Relaxed structures from a DFT study of O3 adsorbed on Ru(10-15)

They can include metastable forms and reference structures, such as a clean host or a free molecule. Learned potentials proposed many of the starting structures, and made any amorphous part.

A slab (O3Ru80), relaxed in rev-vdW-DF2 with the first 40 atoms held:
83
Lattice="12.5651 0 0 -1.1695 10.7792 0 0 0 22.5" pbc="T T F"
Ru 6.883 0.747 6
Ru 6.591 3.442 6
Ru 6.299 6.136 6
Ru 6.006 8.831 6
Ru 0.308 0.034 6.134
Ru 0.016 2.728 6.134
Ru -0.276 5.423 6.134
Ru -0.569 8.118 6.134
Ru 4.544 1.856 6.804
Ru 4.252 4.551 6.804
Ru 3.96 7.246 6.804
Ru 3.667 9.941 6.804
Ru 10.535 1.143 6.937
Ru 10.242 3.838 6.937
Ru 9.95 6.533 6.937
Ru 9.657 9.227 6.937
Ru 2.498 0.271 7.607
Ru 2.205 2.966 7.607
Ru 1.913 5.661 7.607
Ru 1.621 8.355 7.607
Ru 8.196 2.252 7.741
Ru 7.903 4.947 7.741
Ru 7.611 7.642 7.741
Ru 7.318 10.337 7.741
Ru 0.159 1.381 8.411
Ru -0.134 4.075 8.411
Ru -0.426 6.77 8.411
Ru -0.718 9.465 8.411
Ru 6.149 0.667 8.544
Ru 5.857 3.362 8.544
Ru 5.564 6.057 8.544
Ru 5.272 8.752 8.544
Ru 10.385 2.49 9.214
Ru 10.092 5.185 9.214
Ru 9.8 7.88 9.214
Ru 9.508 10.574 9.214
Ru 3.81 1.777 9.348
Ru 3.518 4.471 9.348
Ru 3.225 7.166 9.348
Ru 2.933 9.861 9.348
Ru 8.347 0.904 10.008
Ru 8.057 3.601 10.013
Ru 7.763 6.297 10.008
Ru 7.472 8.991 10.008
Ru 1.771 0.196 10.118
Ru 1.471 2.887 10.117
Ru 1.179 5.579 10.116
Ru 0.894 8.271 10.117
Ru 6.005 2.017 10.795
Ru 5.711 4.71 10.796
Ru 5.42 7.403 10.793
Ru 5.125 10.101 10.796
Ru 11.976 1.295 10.93
Ru 11.39 6.694 10.931
Ru 11.088 9.383 10.935
Ru 11.69 3.996 10.959
Ru 3.933 0.425 11.642
Ru 3.635 3.119 11.646
Ru 3.342 5.816 11.646
Ru 3.055 8.514 11.642
Ru 9.64 2.407 11.716
Ru 9.348 5.106 11.716
Ru 9.046 7.796 11.737
Ru 8.753 10.495 11.737
Ru 1.574 1.532 12.326
Ru 1.307 4.231 12.322
Ru 0.989 6.923 12.326
Ru 0.698 9.617 12.319
Ru 7.553 0.819 12.47
Ru 7.259 3.516 12.471
Ru 6.968 6.211 12.469
Ru 6.675 8.905 12.47
Ru 11.9 2.648 13.141
Ru 11.608 5.355 13.141
Ru 11.302 8.071 13.085
Ru 11.015 10.709 13.085
Ru 5.326 1.941 13.229
Ru 5.032 4.637 13.229
Ru 4.738 7.332 13.228
Ru 4.447 10.025 13.232
O 11.487 2.774 14.997
O 11.237 5.145 15.001
O 11.205 3.944 15.753

A slab (O3Ru80), relaxed in rev-vdW-DF2 with the first 40 atoms held:
83
Lattice="12.5651 0 0 -1.1695 10.7792 0 0 0 22.5" pbc="T T F"
Ru 6.883 0.747 6
Ru 6.591 3.442 6
Ru 6.299 6.136 6
Ru 6.006 8.831 6
Ru 0.308 0.034 6.134
Ru 0.016 2.728 6.134
Ru -0.276 5.423 6.134
Ru -0.569 8.118 6.134
Ru 4.544 1.856 6.804
Ru 4.252 4.551 6.804
Ru 3.96 7.246 6.804
Ru 3.667 9.941 6.804
Ru 10.535 1.143 6.937
Ru 10.242 3.838 6.937
Ru 9.95 6.533 6.937
Ru 9.657 9.227 6.937
Ru 2.498 0.271 7.607
Ru 2.205 2.966 7.607
Ru 1.913 5.661 7.607
Ru 1.621 8.355 7.607
Ru 8.196 2.252 7.741
Ru 7.903 4.947 7.741
Ru 7.611 7.642 7.741
Ru 7.318 10.337 7.741
Ru 0.159 1.381 8.411
Ru -0.134 4.075 8.411
Ru -0.426 6.77 8.411
Ru -0.718 9.465 8.411
Ru 6.149 0.667 8.544
Ru 5.857 3.362 8.544
Ru 5.564 6.057 8.544
Ru 5.272 8.752 8.544
Ru 10.385 2.49 9.214
Ru 10.092 5.185 9.214
Ru 9.8 7.88 9.214
Ru 9.508 10.574 9.214
Ru 3.81 1.777 9.348
Ru 3.518 4.471 9.348
Ru 3.225 7.166 9.348
Ru 2.933 9.861 9.348
Ru 8.344 0.905 10.008
Ru 8.051 3.597 10.025
Ru 7.753 6.281 10.035
Ru 7.465 8.998 10.011
Ru 1.77 0.194 10.112
Ru 1.481 2.887 10.118
Ru 1.184 5.581 10.117
Ru 0.89 8.275 10.114
Ru 6.022 2.023 10.808
Ru 5.719 4.708 10.782
Ru 5.419 7.397 10.781
Ru 5.127 10.108 10.791
Ru 11.978 1.297 10.93
Ru 11.682 3.993 10.938
Ru 11.39 6.689 10.938
Ru 11.097 9.385 10.933
Ru 3.029 8.518 11.629
Ru 3.924 0.411 11.659
Ru 9.625 2.409 11.749
Ru 3.616 3.114 11.655
Ru 9.378 5.1 11.712
Ru 3.318 5.807 11.652
Ru 9.06 7.795 11.719
Ru 8.757 10.502 11.735
Ru 1.585 1.536 12.324
Ru 1.294 4.226 12.327
Ru 0.99 6.924 12.323
Ru 0.707 9.617 12.321
Ru 7.558 0.846 12.475
Ru 7.356 3.452 12.52
Ru 6.698 8.866 12.489
Ru 7.042 6.308 12.581
Ru 11.884 2.646 13.084
Ru 11.605 5.351 13.09
Ru 11.307 8.045 13.085
Ru 11.005 10.739 13.078
Ru 5.276 1.877 13.223
Ru 4.924 4.589 13.22
Ru 4.646 7.37 13.235
Ru 4.426 10.054 13.23
O 6.798 4.757 13.887
O 7.139 7.716 14.196
O 5.778 7.599 14.802
